Relaxed structures from a DFT study of the I2 stacking fault on (0001) in a random wurtzite Ga0.25Al0.75N alloy

They can include metastable forms and reference structures, such as a clean host or a free molecule. Learned potentials proposed many of the starting structures, and made any amorphous part.

The alloy (54 Al, 18 Ga and 72 N atoms), relaxed in r2SCAN:
144
Lattice="9.3758 -5.4131 0 0 10.8263 0 -1.5626 -0.9022 15.1516" pbc="T T T"
Ga 4.684 -2.708 0.289
Al 7.839 -2.714 0.318
Al -0.011 -0.006 0.307
Ga 3.111 -0.003 0.301
Al 6.26 0.009 0.294
Al 1.546 2.705 0.318
Ga 4.693 2.724 0.297
Al 7.821 2.713 0.294
Al 0.004 5.412 0.325
Al 3.118 5.417 0.308
Al 6.266 5.408 0.306
Al 1.544 8.107 0.31
N 4.642 -2.688 2.234
N 7.863 -2.734 2.217
N 0.006 -0.002 2.216
N 6.213 0.031 2.186
N 1.563 2.696 2.224
N 7.821 2.761 2.194
N 0.038 5.388 2.222
N 3.088 5.388 2.206
N 6.295 5.396 2.206
N 1.555 8.115 2.223
N 3.113 -0.001 2.269
N 4.688 2.72 2.268
Al 7.829 -4.52 2.847
Ga 6.258 -1.806 2.836
Al 1.55 0.905 2.838
Al 4.675 0.91 2.83
Ga 7.822 0.919 2.833
Al 3.11 3.606 2.841
Al 6.263 3.616 2.84
Al 1.564 6.315 2.845
Ga 4.688 6.298 2.845
Al 0.005 9.031 2.838
Al 3.102 -1.805 2.851
Al 0.013 3.602 2.852
N 3.121 -1.859 4.744
N 1.511 0.926 4.727
N 4.689 0.9 4.708
N 3.076 3.637 4.736
N 6.301 3.638 4.73
N 1.562 6.314 4.743
N 0.007 9.029 4.741
N 7.814 -4.512 4.75
N 6.254 -1.856 4.78
N 7.858 0.931 4.783
N -0.012 3.614 4.752
N 4.69 6.299 4.798
Ga 4.691 2.728 5.348
Al 1.551 8.109 5.348
Al 4.684 -2.724 5.369
Al 7.822 -2.72 5.367
Al -0.007 -0.002 5.355
Ga 3.105 -0.006 5.355
Ga 6.261 -0.007 5.375
Al 1.545 2.71 5.351
Al 7.829 2.725 5.367
Al 0.015 5.41 5.362
Al 3.115 5.421 5.361
Al 6.261 5.418 5.366
N 1.527 2.685 7.245
N 1.518 8.1 7.242
N 4.722 -2.725 7.263
N 7.817 -2.717 7.272
N -0.003 -0.006 7.258
N 3.086 0.023 7.294
N 6.286 -0.024 7.311
N 4.724 2.734 7.285
N 7.815 2.712 7.27
N 0.007 5.408 7.266
N 6.256 5.412 7.266
N 3.123 5.462 7.255
Al 7.817 -4.521 7.865
Ga 3.116 -1.819 7.895
Al 6.261 -1.819 7.882
Al 1.536 0.906 7.888
Ga 4.694 0.906 7.918
Al 7.828 0.907 7.866
Al -0.004 3.607 7.862
Ga 3.112 3.62 7.893
Al 6.267 3.622 7.882
Al 1.557 6.321 7.869
Al 4.698 6.311 7.877
Al -0.003 9.025 7.871
N 7.817 -4.57 9.758
N 3.123 -1.797 9.845
N 6.214 -1.788 9.776
N 1.561 0.902 9.79
N 7.779 0.883 9.752
N 0.043 3.582 9.753
N 3.124 3.615 9.842
N 6.209 3.626 9.773
N 1.604 6.347 9.764
N 4.693 6.317 9.785
N 0.04 9.037 9.77
N 4.678 0.912 9.865
Al 4.685 -2.709 10.391
Ga 7.812 -2.725 10.39
Al 0.007 -0.006 10.396
Al 3.115 0.008 10.417
Al 6.244 -0.002 10.403
Al 1.573 2.696 10.403
Al 4.685 2.718 10.422
Ga 7.809 2.712 10.407
Ga 0.009 5.415 10.396
Al 3.13 5.425 10.396
Al 6.249 5.41 10.387
Al 1.566 8.124 10.408
N 7.816 -2.758 12.33
N 4.653 -2.688 12.279
N 0.008 -0.013 12.301
N 3.122 0.01 12.314
N 6.258 0.043 12.297
N 1.603 2.684 12.296
N 4.692 2.72 12.32
N 3.082 5.403 12.291
N 6.293 5.384 12.283
N -0.009 5.452 12.34
N 1.555 8.123 12.311
N 7.813 2.705 12.358
Al 7.827 -4.544 12.927
Al 3.113 -1.791 12.894
Ga 6.246 -1.797 12.941
Al 1.56 0.897 12.906
Al 4.686 0.914 12.904
Al 7.806 0.908 12.941
Ga 0.015 3.603 12.946
Al 3.129 3.617 12.91
Al 6.25 3.605 12.926
Al 1.556 6.327 12.92
Ga 4.695 6.306 12.918
Al -0.001 9.017 12.921
N 7.819 -4.525 14.836
N 3.162 -1.776 14.79
N 1.519 0.932 14.804
N 4.729 0.89 14.811
N 7.805 0.888 14.849
N 6.249 3.607 14.832
N 3.127 3.672 14.817
N 1.515 6.297 14.82
N -0.046 8.989 14.825
N 6.258 -1.811 14.902
N -0.003 3.604 14.898
N 4.739 6.297 14.872

The alloy (54 Al, 18 Ga and 72 N atoms), relaxed in r2SCAN:
144
Lattice="9.3758 -5.4131 0 0 10.8263 0 0 1.8044 15.1517" pbc="T T T"
Al 7.839 -2.709 0.315
Al 3.105 -0.012 0.308
Ga 6.239 -0.002 0.287
Al 1.552 2.697 0.317
Ga 4.672 2.705 0.295
Al 7.827 2.709 0.287
Al 0.019 5.417 0.327
Al 3.12 5.428 0.318
Ga 6.257 5.423 0.315
Al 1.567 8.113 0.299
Al 4.669 8.123 0.304
Al 0.012 10.83 0.296
N 7.862 -2.723 2.213
N 3.115 -0.005 2.22
N 6.199 0.017 2.233
N 1.569 2.702 2.224
N 7.776 2.733 2.181
N 0.046 5.391 2.223
N 3.131 5.41 2.224
N 1.601 8.091 2.201
N 4.644 8.093 2.203
N 0.009 10.878 2.195
N 4.675 2.706 2.265
N 6.252 5.423 2.281
Ga 6.248 -1.824 2.842
Al 1.568 0.91 2.841
Al 4.662 0.901 2.85
Ga 7.816 0.899 2.838
Al 3.114 3.615 2.835
Al 6.239 3.612 2.831
Al 1.576 6.311 2.849
Al 4.675 6.314 2.846
Al 7.828 6.321 2.844
Ga 0.01 9.034 2.827
Al 3.122 9.021 2.84
Al 0.017 3.603 2.852
N 4.683 0.848 4.743
N 1.57 0.909 4.743
N 3.075 3.635 4.726
N 6.253 3.605 4.709
N 1.551 6.323 4.75
N 4.64 6.345 4.74
N 7.866 6.345 4.734
N 3.123 9.02 4.739
N 6.252 -1.82 4.796
N 7.815 0.851 4.782
N 0.002 3.61 4.754
N 0.046 9.05 4.778
Al 3.113 -0.012 5.348
Ga 6.255 5.434 5.349
Al 7.824 -2.701 5.366
Al 6.246 -0.017 5.368
Al 1.557 2.706 5.355
Ga 4.668 2.701 5.354
Ga 7.825 2.7 5.376
Al 0.01 5.402 5.368
Al 3.108 5.418 5.351
Al 1.578 8.116 5.362
Al 4.677 8.129 5.361
Al 0.017 10.844 5.367
N 3.081 -0.021 7.24
N 3.089 5.391 7.245
N 7.818 -2.707 7.266
N 6.285 -0.018 7.262
N 1.56 2.701 7.257
N 4.649 2.73 7.293
N 7.849 2.683 7.312
N 0.004 5.403 7.273
N 6.287 5.44 7.286
N 1.57 8.115 7.265
N 4.686 8.169 7.255
N 0.001 10.831 7.27
Al 6.26 -1.808 7.878
Al 1.56 0.905 7.869
Ga 4.678 0.887 7.895
Al 7.823 0.888 7.882
Al 0.003 3.599 7.864
Al 3.099 3.612 7.888
Ga 6.256 3.612 7.919
Al 1.559 6.314 7.862
Ga 4.674 6.326 7.892
Al 7.831 6.329 7.883
Al 0.016 9.027 7.868
Al 3.12 9.027 7.87
N 6.254 -1.8 9.786
N 1.603 0.917 9.767
N 4.684 0.91 9.843
N 7.777 0.919 9.776
N 0.003 3.549 9.758
N 3.124 3.607 9.79
N 9.344 3.59 9.754
N 1.607 6.289 9.753
N 4.685 6.321 9.842
N 7.773 6.335 9.774
N 3.167 9.053 9.763
N 6.24 3.618 9.867
Al 7.809 -2.707 10.389
Al 3.128 0.003 10.407
Al 6.245 0.001 10.392
Al 1.569 2.7 10.395
Al 4.676 2.711 10.42
Al 7.808 2.706 10.402
Ga 0.001 5.396 10.386
Al 3.135 5.398 10.405
Al 6.248 5.426 10.419
Ga 1.574 8.121 10.4
Al 4.692 8.131 10.396
Ga -0.001 10.833 10.407
N 7.847 -2.729 12.288
N 3.113 -0.003 12.306
N 6.212 0.029 12.28
N 1.566 2.691 12.299
N 4.684 2.71 12.319
N 7.824 2.753 12.295
N 0.008 5.363 12.324
N 3.163 5.378 12.297
N 6.256 5.431 12.315
N 4.646 8.107 12.291
N 1.559 8.156 12.346
N 0.004 10.827 12.359
Ga 6.25 -1.802 12.921
Al 1.566 0.899 12.927
Al 4.664 0.909 12.907
Ga 7.814 0.912 12.93
Al 0.011 3.58 12.923
Al 3.119 3.592 12.916
Al 6.248 3.624 12.891
Al 9.373 3.616 12.94
Ga 1.581 6.307 12.95
Al 4.688 6.317 12.902
Al 7.816 6.314 12.92
Al 3.126 9.033 12.927
N 1.558 0.891 14.839
N 4.635 0.882 14.811
N 0.003 3.602 14.829
N 3.073 3.576 14.821
N 6.286 3.637 14.788
N 4.648 6.35 14.803
N 7.854 6.305 14.822
N 0.006 9.013 14.849
N 3.124 9.021 14.833
N 6.256 -1.744 14.876
N 7.862 0.886 14.881
N 1.571 6.308 14.905

The alloy (54 Al, 18 Ga and 72 N atoms), relaxed in r2SCAN:
144
Lattice="9.3758 -5.4131 0 0 10.8263 0 1.5626 -0.9022 15.152" pbc="T T T"
Al 9.393 -5.415 0.298
Ga 7.82 -2.72 0.298
Al 3.115 -0.001 0.304
Ga 6.227 0.003 0.31
Al 9.397 0.011 0.314
Al 1.58 2.694 0.311
Al 4.669 2.715 0.299
Ga 7.817 2.722 0.304
Al 3.139 5.412 0.31
Al 6.234 5.403 0.305
Al 1.576 8.128 0.295
Al 4.667 8.114 0.318
N 9.419 -5.429 2.199
N 7.771 -2.694 2.242
N 3.13 0.001 2.214
N 9.343 0.031 2.201
N 1.607 2.677 2.212
N 4.686 2.701 2.21
N 3.168 5.389 2.21
N 6.207 5.381 2.203
N 4.678 8.119 2.228
N 1.573 8.175 2.194
N 6.235 0.002 2.276
N 7.812 2.719 2.273
Al 3.131 -1.791 2.84
Ga 9.384 -1.808 2.842
Al 1.576 0.893 2.846
Al 4.673 0.91 2.835
Al 7.801 0.909 2.835
Al 3.136 3.603 2.843
Al 6.232 3.603 2.841
Al 9.389 3.616 2.838
Ga 1.578 6.333 2.834
Al 4.689 6.316 2.843
Ga 7.81 6.291 2.844
Al 6.229 -1.805 2.853
N 6.248 -1.859 4.745
N 3.133 -1.796 4.742
N 1.563 0.901 4.749
N 4.636 0.929 4.725
N 7.816 0.9 4.712
N 3.113 3.614 4.746
N 6.201 3.635 4.736
N 9.428 3.639 4.729
N 4.688 6.313 4.741
N 9.381 -1.856 4.785
N 1.611 6.345 4.783
N 7.815 6.296 4.797
Al 4.669 2.711 5.35
Ga 7.817 2.729 5.349
Al 4.677 8.109 5.347
Al 9.386 -5.409 5.367
Al 7.81 -2.726 5.369
Al 3.118 0 5.355
Ga 6.23 -0.005 5.354
Ga 9.389 -0.006 5.376
Al 1.573 2.694 5.368
Al 3.141 5.409 5.362
Al 6.24 5.42 5.36
Al 1.579 8.139 5.368
N 4.651 2.684 7.243
N 4.643 8.099 7.24
N 9.381 -5.413 7.267
N 7.848 -2.726 7.263
N 3.122 -0.005 7.257
N 6.211 0.023 7.292
N 9.412 -0.024 7.313
N 1.567 2.696 7.273
N 7.85 2.735 7.285
N 3.132 5.407 7.265
N 6.248 5.461 7.254
N 1.564 8.126 7.271
Al 7.822 -4.515 7.878
Al 3.123 -1.801 7.87
Ga 6.24 -1.82 7.894
Al 9.385 -1.819 7.883
Al 1.566 0.892 7.865
Al 4.662 0.906 7.887
Ga 7.818 0.906 7.918
Al 3.122 3.607 7.863
Ga 6.236 3.619 7.893
Al 9.393 3.622 7.883
Al 1.578 6.321 7.868
Al 4.682 6.32 7.868
N 7.815 -4.509 9.786
N 3.167 -1.789 9.768
N 6.247 -1.799 9.843
N 9.338 -1.787 9.779
N 1.567 0.843 9.759
N 4.689 0.901 9.788
N 3.171 3.582 9.754
N 6.247 3.612 9.841
N 9.334 3.629 9.775
N 1.531 6.299 9.755
N 4.73 6.346 9.761
N 7.801 0.912 9.865
Al 4.691 -2.706 10.408
Al 7.806 -2.709 10.393
Al 3.136 -0.005 10.394
Al 6.239 0.003 10.419
Al 9.369 0.003 10.401
Ga 1.564 2.69 10.386
Al 4.699 2.691 10.406
Al 7.81 2.719 10.421
Ga 3.138 5.415 10.398
Al 6.252 5.421 10.396
Al 9.372 5.414 10.387
Ga 1.56 8.129 10.408
N 9.412 -5.429 12.285
N 7.772 -2.686 12.283
N 3.138 -0.011 12.298
N 6.248 -0.003 12.318
N 9.381 0.056 12.294
N 1.568 2.659 12.325
N 4.726 2.672 12.3
N 7.82 2.724 12.317
N 6.2 5.39 12.289
N 3.121 5.451 12.343
N 4.677 8.114 12.308
N 1.563 8.129 12.361
Al 3.131 -1.803 12.923
Al 6.229 -1.803 12.912
Ga 9.371 -1.788 12.917
Al 1.58 0.874 12.916
Al 4.691 0.887 12.922
Al 7.805 0.917 12.899
Ga 3.143 3.602 12.949
Al 6.253 3.604 12.914
Al 9.375 3.618 12.923
Al 1.561 6.328 12.93
Al 4.687 6.324 12.931
Ga 7.803 6.305 12.918
N 3.129 -1.806 14.829
N 6.201 -1.836 14.819
N 1.614 0.877 14.819
N 4.69 0.893 14.832
N 7.771 0.933 14.801
N 6.245 3.606 14.825
N 9.376 3.671 14.826
N 1.605 6.302 14.829
N 4.687 6.307 14.841
N 9.413 -1.775 14.858
N 3.138 3.6 14.908
N 7.766 6.294 14.87

The alloy (54 Al, 18 Ga and 72 N atoms), relaxed in r2SCAN:
144
Lattice="9.3758 -5.4131 0 0 10.8263 0 0 -1.8044 15.1508" pbc="T T T"
Al 7.832 -4.522 0.284
Al 3.112 -1.808 0.291
Ga 6.242 -1.811 0.307
Al 1.553 0.904 0.29
Ga 4.675 0.905 0.289
Al 7.827 0.912 0.293
Al 0.013 3.597 0.293
Al 3.118 3.614 0.304
Ga 6.252 3.61 0.286
Al 1.57 6.33 0.29
Al 4.668 6.312 0.289
Al 0.013 9.024 0.288
N 7.855 -4.551 2.176
N 3.123 -1.795 2.204
N 1.563 0.902 2.201
N 7.778 0.927 2.193
N 0.042 3.585 2.188
N 3.127 3.608 2.212
N 6.245 3.554 2.243
N 4.649 6.332 2.19
N 1.61 6.353 2.19
N 0.01 9.02 2.201
N 6.207 -1.786 2.256
N 4.673 0.905 2.253
Al 4.666 -2.711 2.831
Ga 7.816 -2.72 2.832
Al 0.019 -0.012 2.83
Al 3.113 0 2.82
Al 6.242 0.014 2.818
Al 1.576 2.696 2.833
Al 4.67 2.703 2.839
Al 7.831 2.711 2.826
Ga 0.014 5.427 2.817
Al 3.123 5.409 2.827
Ga 6.244 5.406 2.832
Al 1.57 8.133 2.827
N 4.683 -2.765 4.733
N 0.003 0 4.743
N 3.072 0.025 4.718
N 6.255 0.004 4.701
N 1.55 2.71 4.744
N 4.636 2.737 4.739
N 7.87 2.74 4.724
N 3.122 5.409 4.734
N 1.572 8.129 4.738
N 7.815 -2.765 4.782
N 0.049 5.443 4.777
N 6.251 5.402 4.795
Ga 4.668 -0.908 5.346
Ga 6.256 1.831 5.347
Al 6.245 -3.626 5.377
Al 1.555 -0.903 5.361
Ga 7.827 -0.91 5.368
Al 0.01 1.79 5.373
Al 3.107 1.807 5.358
Al 1.578 4.505 5.367
Al 4.677 4.522 5.367
Al 7.823 4.519 5.369
Al 0.019 7.237 5.371
Al 3.113 7.205 5.353
N 3.088 1.781 7.249
N 3.08 7.197 7.244
N 6.283 -3.627 7.269
N 1.559 -0.908 7.261
N 4.649 -0.88 7.288
N 7.849 -0.926 7.309
N 0.004 1.793 7.276
N 6.288 1.832 7.284
N 1.57 4.504 7.268
N 7.818 4.511 7.268
N 4.685 4.56 7.26
N 0.002 7.223 7.273
Ga 4.678 -2.72 7.897
Al 7.823 -2.72 7.883
Al 0.003 -0.01 7.868
Al 3.1 0.002 7.889
Ga 6.256 0.003 7.916
Al 1.558 2.704 7.865
Ga 4.675 2.716 7.893
Al 7.83 2.72 7.884
Al 0.015 5.418 7.866
Al 3.119 5.418 7.873
Al 6.26 5.409 7.881
Al 1.56 8.123 7.872
N 4.685 -2.699 9.846
N 7.776 -2.69 9.778
N 0.004 -0.058 9.761
N 3.124 -0.001 9.79
N 9.344 -0.017 9.753
N 1.606 2.682 9.756
N 4.686 2.711 9.843
N 7.772 2.725 9.777
N 3.167 5.445 9.766
N 6.254 5.415 9.789
N 1.603 8.137 9.77
N 6.239 0.009 9.865
Al 6.246 -3.611 10.395
Al 1.57 -0.907 10.399
Al 4.676 -0.897 10.42
Al 7.808 -0.902 10.401
Ga -0.001 1.788 10.389
Al 3.135 1.792 10.403
Al 6.247 1.816 10.424
Ga 1.573 4.515 10.401
Al 4.691 4.52 10.398
Al 7.81 4.509 10.389
Ga 0 7.225 10.408
Al 3.127 7.221 10.408
N 6.213 -3.591 12.286
N 1.569 -0.911 12.304
N 4.681 -0.898 12.319
N 7.826 -0.854 12.292
N 0.004 1.757 12.328
N 3.16 1.776 12.293
N 6.255 1.818 12.324
N 4.641 4.492 12.292
N 7.852 4.486 12.284
N 1.558 4.554 12.348
N 3.113 7.218 12.306
N 0.007 7.222 12.361
Al 4.668 -2.701 12.902
Ga 7.809 -2.695 12.933
Al 0.01 -0.027 12.924
Al 3.121 -0.004 12.917
Al 6.249 0.006 12.897
Al 9.372 0.013 12.942
Ga 1.579 2.705 12.946
Al 4.685 2.704 12.912
Al 7.818 2.705 12.922
Al 3.126 5.429 12.928
Ga 6.249 5.399 12.921
Al 1.569 8.123 12.93
N 4.645 -2.732 14.792
N -0.001 -0.001 14.823
N 3.077 0.031 14.814
N 6.285 -0.028 14.787
N 4.645 2.723 14.813
N 7.855 2.722 14.814
N 0.006 5.418 14.841
N 3.125 5.422 14.825
N 1.567 8.127 14.833
N 7.851 -2.69 14.877
N 1.564 2.717 14.892
N 6.253 5.358 14.868

The alloy (54 Al, 18 Ga and 72 N atoms), relaxed in r2SCAN:
144
Lattice="9.3758 -5.4131 0 0 10.8263 0 1.5626 0.9022 15.1514" pbc="T T T"
Ga 6.244 -1.808 0.309
Al 9.388 -1.825 0.29
Al 1.558 0.9 0.29
Ga 4.68 0.906 0.294
Al 7.825 0.91 0.294
Al 3.116 3.613 0.303
Ga 6.248 3.621 0.289
Al 9.384 3.613 0.274
Al 1.567 6.322 0.282
Al 4.668 6.314 0.3
Al 7.826 6.303 0.295
Al 3.12 9.022 0.28
N 9.417 -1.851 2.182
N 1.573 0.897 2.201
N 7.772 0.925 2.193
N 3.129 3.608 2.211
N 9.341 3.631 2.18
N 1.605 6.302 2.179
N 4.681 6.319 2.209
N 7.81 6.258 2.197
N 3.173 9.058 2.182
N 6.215 -1.784 2.257
N 4.689 0.915 2.26
N 6.235 3.614 2.253
Ga 7.814 -2.728 2.841
Al 3.13 0.009 2.833
Al 6.245 0.008 2.843
Ga 9.375 -0.011 2.815
Al 1.583 2.691 2.833
Al 4.678 2.716 2.835
Al 7.805 2.716 2.804
Al 3.133 5.406 2.833
Al 6.235 5.417 2.827
Al 9.388 5.414 2.817
Ga 1.574 8.137 2.817
Al 4.679 8.115 2.837
N 6.253 -0.054 4.742
N 3.133 0.006 4.743
N 1.566 2.703 4.745
N 4.636 2.735 4.729
N 7.817 2.707 4.689
N 3.11 5.418 4.744
N 6.199 5.446 4.73
N 9.43 5.444 4.717
N 4.68 8.115 4.743
N 7.816 -2.724 4.802
N 9.376 -0.058 4.77
N 1.61 8.15 4.776
Ga 7.817 4.535 5.339
Al 9.388 -3.605 5.37
Al 4.678 -0.913 5.354
Al 7.811 -0.922 5.377
Al 3.119 1.802 5.364
Ga 6.233 1.801 5.351
Ga 9.387 1.795 5.363
Al 1.57 4.496 5.37
Al 4.669 4.518 5.358
Al 3.137 7.212 5.37
Al 6.238 7.228 5.368
Al 1.579 9.942 5.371
N 4.645 -0.922 7.246
N 4.651 4.491 7.249
N 9.382 -3.611 7.269
N 7.849 -0.921 7.268
N 3.123 1.799 7.263
N 6.214 1.829 7.291
N 9.411 1.78 7.305
N 1.566 4.501 7.274
N 7.851 4.539 7.279
N 3.131 7.212 7.27
N 6.248 7.267 7.26
N 1.564 9.93 7.273
Al 7.823 -2.711 7.88
Al 3.123 0.003 7.873
Ga 6.242 -0.013 7.897
Al 9.386 -0.013 7.883
Al 1.566 2.697 7.867
Al 4.663 2.711 7.888
Ga 7.821 2.711 7.916
Al 3.12 5.412 7.866
Ga 6.239 5.423 7.893
Al 9.392 5.425 7.884
Al 1.576 8.124 7.867
Al 4.682 8.125 7.873
N 7.816 -2.705 9.787
N 3.166 0.017 9.771
N 6.249 0.008 9.847
N 9.339 0.017 9.778
N 1.566 2.648 9.76
N 4.687 2.705 9.79
N 3.168 5.388 9.757
N 6.249 5.418 9.842
N 9.334 5.431 9.776
N 1.53 8.102 9.754
N 4.729 8.151 9.766
N 7.803 2.717 9.865
Al 9.373 -3.61 10.388
Al 4.691 -0.899 10.409
Al 7.809 -0.906 10.394
Al 3.133 1.8 10.399
Al 6.24 1.811 10.42
Al 9.37 1.805 10.402
Ga 1.562 4.493 10.39
Al 4.698 4.498 10.403
Al 7.809 4.522 10.424
Ga 3.136 7.221 10.402
Al 6.253 7.227 10.398
Ga 1.562 9.931 10.408
N 9.413 -3.633 12.282
N 4.677 -0.902 12.307
N 7.777 -0.886 12.284
N 3.132 1.796 12.305
N 6.245 1.81 12.318
N 9.387 1.853 12.293
N 1.566 4.461 12.328
N 4.723 4.482 12.292
N 7.816 4.526 12.324
N 6.203 7.199 12.292
N 3.121 7.26 12.349
N 1.569 9.929 12.361
Ga 7.811 -2.721 12.923
Al 3.132 0.003 12.928
Al 6.234 0.007 12.899
Ga 9.372 0.011 12.932
Al 1.571 2.676 12.927
Al 4.685 2.702 12.918
Al 7.811 2.716 12.9
Ga 3.141 5.408 12.944
Al 6.246 5.412 12.913
Al 9.378 5.414 12.92
Al 1.558 8.132 12.941
Al 4.689 8.134 12.931
N 3.13 0.004 14.831
N 6.215 -0.02 14.787
N 1.559 2.696 14.828
N 4.643 2.735 14.816
N 7.849 2.688 14.792
N 6.203 5.434 14.812
N 9.414 5.433 14.809
N 1.568 8.123 14.841
N 4.687 8.127 14.831
N 9.415 0.015 14.876
N 3.123 5.416 14.888
N 7.814 8.067 14.87

The alloy (54 Al, 18 Ga and 72 N atoms), relaxed in r2SCAN:
144
Lattice="9.3758 -5.4131 0 0 10.8263 0 -1.5626 0.9022 15.1521" pbc="T T T"
Al 7.83 -4.514 0.303
Ga 6.252 -1.819 0.298
Al 1.556 0.905 0.288
Ga 4.676 0.903 0.28
Al 7.835 0.911 0.288
Al 0.005 3.6 0.31
Al 3.114 3.612 0.297
Ga 6.251 3.622 0.28
Al 1.56 6.326 0.302
Al 4.668 6.3 0.289
Al 0.02 9.033 0.276
Al 3.11 9.016 0.28
N 7.824 -4.512 2.211
N 6.286 -1.842 2.239
N 1.563 0.912 2.202
N 4.647 0.921 2.236
N 7.855 0.89 2.183
N -0.001 3.605 2.217
N 3.114 3.607 2.206
N 6.215 3.632 2.236
N 1.559 6.321 2.211
N 4.677 6.256 2.193
N 3.089 9.04 2.183
N 0.049 9.06 2.181
Al 7.835 -2.721 2.848
Al 0.011 0.013 2.826
Al 3.108 -0.005 2.824
Ga 6.254 -0.001 2.837
Al 1.558 2.708 2.817
Al 4.671 2.717 2.815
Ga 7.833 2.725 2.826
Al 0.011 5.406 2.832
Al 3.108 5.405 2.821
Al 6.26 5.426 2.825
Al 1.561 8.119 2.825
Ga 4.671 8.099 2.836
N 3.123 -0.061 4.728
N 0.011 0.008 4.737
N 1.514 2.73 4.715
N 4.689 2.707 4.698
N -0.013 5.417 4.744
N 3.074 5.44 4.725
N 6.304 5.45 4.723
N 1.56 8.115 4.733
N 7.818 -2.709 4.757
N 6.253 -0.053 4.788
N 7.865 2.738 4.784
N 4.684 8.103 4.798
Ga 3.106 1.795 5.347
Ga 4.691 4.536 5.343
Al 6.259 -3.601 5.373
Al 4.683 -0.922 5.376
Al 7.823 -0.915 5.376
Al -0.003 1.802 5.363
Ga 6.263 1.8 5.37
Al 1.545 4.512 5.353
Al 7.831 4.533 5.371
Al 0.016 7.212 5.368
Al 3.112 7.224 5.365
Al 1.553 9.91 5.351
N 1.526 4.488 7.246
N 1.519 9.904 7.243
N 6.254 -3.608 7.271
N 4.72 -0.921 7.268
N 7.817 -0.912 7.278
N -0.001 1.799 7.262
N 3.087 1.826 7.288
N 6.285 1.782 7.311
N 4.724 4.539 7.281
N 7.814 4.519 7.273
N 0.008 7.212 7.269
N 3.121 7.264 7.258
Al 4.695 -2.711 7.88
Al 7.817 -2.717 7.866
Al -0.002 0.003 7.873
Ga 3.115 -0.014 7.898
Al 6.259 -0.012 7.883
Al 1.538 2.709 7.889
Ga 4.693 2.71 7.917
Al 7.828 2.712 7.867
Al -0.004 5.412 7.865
Ga 3.112 5.422 7.894
Al 6.266 5.426 7.884
Al 1.557 8.124 7.872
N 7.817 -2.765 9.759
N 4.69 -2.705 9.788
N 0.042 0.017 9.771
N 3.123 0.007 9.848
N 6.213 0.017 9.778
N 1.563 2.705 9.791
N 7.782 2.69 9.754
N 0.043 5.389 9.755
N 3.124 5.417 9.843
N 6.209 5.431 9.776
N 1.604 8.151 9.765
N 4.677 2.716 9.866
Al 1.566 -0.9 10.41
Al 4.683 -0.906 10.395
Ga 7.813 -0.919 10.388
Al 0.007 1.801 10.398
Al 3.115 1.81 10.422
Al 6.246 1.805 10.401
Al 1.571 4.498 10.402
Al 4.685 4.522 10.425
Ga 7.812 4.519 10.408
Ga 0.011 7.221 10.402
Al 3.127 7.227 10.398
Al 6.248 7.216 10.388
N 6.291 -3.632 12.283
N 7.818 -0.95 12.326
N 4.651 -0.887 12.285
N 0.004 1.798 12.302
N 3.121 1.808 12.323
N 6.263 1.854 12.292
N 1.594 4.483 12.291
N 4.694 4.526 12.326
N 3.076 7.198 12.291
N -0.005 7.259 12.349
N 1.552 9.922 12.309
N 7.82 4.518 12.36
Al 7.822 -2.732 12.93
Al 0.008 0.006 12.924
Al 3.108 0.003 12.904
Ga 6.248 0.012 12.928
Al 1.557 2.703 12.915
Al 4.689 2.715 12.902
Al 7.811 2.722 12.94
Ga 0.013 5.41 12.95
Al 3.119 5.409 12.907
Al 6.256 5.416 12.925
Al 1.562 8.131 12.934
Ga 4.686 8.102 12.92
N 7.811 -2.704 14.834
N 0.009 0.013 14.823
N 3.089 -0.031 14.796
N 1.515 2.736 14.809
N 4.728 2.684 14.797
N 7.822 2.718 14.838
N 3.076 5.425 14.802
N 6.295 5.438 14.818
N 1.559 8.12 14.836
N 6.29 0.018 14.868
N -0.006 5.42 14.897
N 4.687 8.056 14.865
